Relaxed surfaces of BaK4I6 (R-3c)

Miller indices refer to the conventional cell with roughly a = 14.0 Å, c = 17.3 Å. A slab's termination, or an adsorbate's site, needn't be the most stable one. Unless it was free, the lattice is the bulk crystal's, which may come from another functional.

A (11-20) slab (4 Ba, 24 I and 16 K atoms), relaxed in r2SCAN+rVV10:
44
Lattice="9.9559 0 0 -0.2847 13.9758 0 0 0 28.3645" pbc="T T F"
I 0.674 8.958 7.989
I 3.877 12.006 7.989
K 1.577 0.729 8.37
K 3.259 6.259 8.37
I 4.371 2.944 8.98
I 0.465 4.044 8.98
K 7.253 10.482 9.298
I 6.38 7.048 9.681
I 8.127 13.915 9.681
Ba 5.152 0.005 10.477
K 7.396 3.494 10.546
Ba 9.639 6.983 10.477
K 2.275 10.482 10.729
I 2.821 7.141 11.766
I 1.73 13.823 11.766
I 9.155 9.746 12.35
I 5.351 11.217 12.35
K 2.418 3.494 12.352
I 5.85 1.853 13.215
I 8.942 5.135 13.215
K 6.036 7.784 13.397
K 8.471 13.18 13.397
K 1.058 7.784 14.967
K 3.493 13.18 14.967
I 0.872 1.853 15.15
I 3.964 5.135 15.15
K 7.396 3.494 16.012
I 4.177 9.746 16.015
I 0.373 11.217 16.015
I 7.799 7.141 16.598
I 6.708 13.823 16.598
K 7.253 10.482 17.635
K 2.418 3.494 17.819
Ba 0.174 0.005 17.888
Ba 4.661 6.983 17.888
I 1.402 7.048 18.684
I 3.149 13.915 18.684
K 2.275 10.482 19.066
I 9.349 2.944 19.385
I 5.443 4.044 19.385
K 6.555 0.729 19.994
K 8.237 6.259 19.994
I 5.652 8.958 20.376
I 8.855 12.006 20.376

A (10-10) slab (6 Ba, 36 I and 24 K atoms), relaxed in r2SCAN+rVV10 with the first 26 atoms held:
66
Lattice="14.18 0 0 0 16.9957 0 0 0 29.0088" pbc="T T F"
I 1.671 4.803 12.377
I 12.509 13.301 12.377
I 5.419 6.528 12.538
I 8.761 15.025 12.538
I 6.083 1.97 12.922
I 8.097 10.468 12.922
K 9.827 1.416 13.857
K 4.353 9.914 13.857
I 11.502 4.803 14.121
I 2.678 13.301 14.121
Ba 0 2.833 14.504
K 0 7.082 14.504
K 8.706 7.082 14.504
Ba 0 11.33 14.504
K 0 15.579 14.504
K 5.474 15.579 14.504
I 2.678 0.862 14.888
I 11.502 9.36 14.888
K 4.353 4.249 15.152
K 9.827 12.747 15.152
I 8.097 3.695 16.087
I 6.083 12.193 16.087
I 5.419 7.636 16.471
I 8.761 16.133 16.471
I 12.509 0.862 16.632
I 1.671 9.36 16.632
I 5.643 6.589 8.013
I 8.537 15.087 8.013
I 4.797 2.25 8.661
I 9.383 10.748 8.661
Ba 6.94 0.117 10.095
K 3.077 7.244 10.109
Ba 7.24 8.615 10.095
K 11.103 15.741 10.109
I 9.755 2.072 10.338
K 6.994 4.351 10.314
I 4.425 10.569 10.338
K 7.186 12.848 10.314
K 12.327 4.24 10.764
K 1.853 12.738 10.764
I 9.881 6.661 10.941
I 4.299 15.158 10.941
K 2.953 1.445 11.362
K 11.227 9.943 11.362
I 13.498 0.824 11.84
I 0.682 9.322 11.84
I 0.682 4.841 17.168
I 13.498 13.339 17.168
K 11.227 4.22 17.647
K 2.953 12.718 17.647
I 9.881 7.503 18.068
I 4.299 16 18.068
K 1.853 1.425 18.245
K 12.327 9.923 18.245
K 7.186 1.315 18.695
I 4.425 3.594 18.671
K 6.994 9.813 18.695
I 9.755 12.092 18.671
Ba 7.24 5.548 18.914
K 3.077 6.919 18.9
Ba 6.94 14.046 18.914
K 11.103 15.417 18.9
I 9.383 3.415 20.348
I 4.797 11.913 20.348
I 5.643 7.574 20.996
I 8.537 16.072 20.996

A (10-11) slab (4 Ba, 24 I and 16 K atoms), relaxed in r2SCAN+rVV10 with the first 24 atoms held:
44
Lattice="9.9559 0 0 0.1424 9.9549 0 0 0 35.2744" pbc="T T F"
I 5.891 5.557 12.444
K 3.924 2.22 12.877
I 9.755 6.489 13.388
I 7.055 0.562 13.661
Ba 0.427 9.666 14.231
I 3.613 8.815 14.802
I 0.913 2.888 15.074
K 6.744 7.158 15.586
I 4.777 3.82 16.019
K 7.823 2.164 16.72
K 1.766 6.007 16.72
I 9.577 9.049 17.421
K 2.845 1.013 17.854
I 8.591 5.199 18.365
I 4.599 7.814 18.638
Ba 5.405 4.616 19.208
I 6.211 1.419 19.778
I 2.219 4.034 20.051
K 7.965 8.22 20.563
I 1.233 0.183 20.996
K 9.045 3.226 21.697
K 2.987 7.069 21.697
I 6.033 5.413 22.397
K 4.067 2.075 22.831
K 3.024 1.009 8.561
I 4.481 7.928 8.702
I 8.811 5.756 8.932
Ba 5.647 4.862 9.174
I 6.29 1.633 9.683
I 2.471 3.955 10.162
K 7.629 8.412 10.807
I 0.769 0.161 10.921
K 2.753 7.094 11.645
K 9.045 3.435 11.672
I 9.908 6.426 23.116
I 7.07 9.896 23.487
Ba 0.401 9.571 24.351
I 3.525 8.465 25.087
I 9.658 2.83 25.299
K 6.61 6.612 25.419
I 4.5 3.705 26.008
K 1.606 5.637 26.134
K 6.79 1.246 26.638
I 9.058 8.257 27.235

A (21-31) slab (6 Ba, 36 I and 24 K atoms), relaxed in r2SCAN+rVV10 with the first 37 atoms held:
66
Lattice="9.9559 0 0 -0.4271 22.1302 0 0 0 32.0673" pbc="T T F"
I 9.328 2.146 12.338
I 0.521 15.839 12.378
K 5.889 22.007 12.696
I 5.464 3.403 12.763
I 1.65 6.116 12.979
K 7.253 9.929 13.206
I 6.485 13.38 13.31
I 3.745 18.975 13.438
K 7.111 17.066 13.914
K 0.911 21.49 14.226
Ba 9.671 13.239 14.325
K 8.475 4.988 14.424
K 2.275 9.412 14.736
I 5.641 7.503 15.212
I 2.901 13.098 15.34
K 2.133 16.549 15.445
I 7.737 20.362 15.672
I 4.35 0.945 15.888
K 3.497 4.471 15.955
I 0.486 2.202 16.313
I 8.866 10.64 16.273
Ba 4.551 19.859 16.564
I 9.043 15.385 16.815
I 0.663 6.948 16.855
K 6.032 13.116 17.173
I 5.179 16.642 17.24
I 1.365 19.355 17.456
K 7.396 1.038 17.683
I 6.628 4.489 17.788
I 3.888 10.084 17.916
K 7.253 8.175 18.392
K 1.054 12.599 18.704
Ba 9.814 4.348 18.803
K 8.19 18.228 18.902
K 2.418 0.521 19.214
I 5.356 20.742 19.69
I 3.044 4.207 19.818
I 0.242 3.183 8.097
I 3.937 5.783 8.932
I 6.279 0.618 9.191
Ba 9.524 0.287 9.579
K 7.143 3.949 9.572
K 1.303 7.993 10.08
K 2.408 3.279 10.828
K 1.603 18.616 10.804
I 2.251 21.9 10.932
I 8.089 7.019 11.19
I 4.235 9.885 11.471
I 8.375 19.599 11.539
I 0.362 10.991 11.887
K 3.263 13.088 11.9
Ba 4.869 6.625 12.02
K 2.241 7.712 19.907
I 7.66 11.532 19.941
K 3.02 17.453 20.042
I 4.185 14.258 20.313
I 9.109 1.571 20.628
I -0.026 16.301 21.03
K 6.247 4.451 21.248
I 9.16 6.531 21.262
Ba 4.549 11.056 21.3
I 5.281 7.757 21.601
I 1.281 10.61 21.691
K 7.455 14.236 22.064
K 8.249 9.445 22.836
I 6.197 11.851 24.147
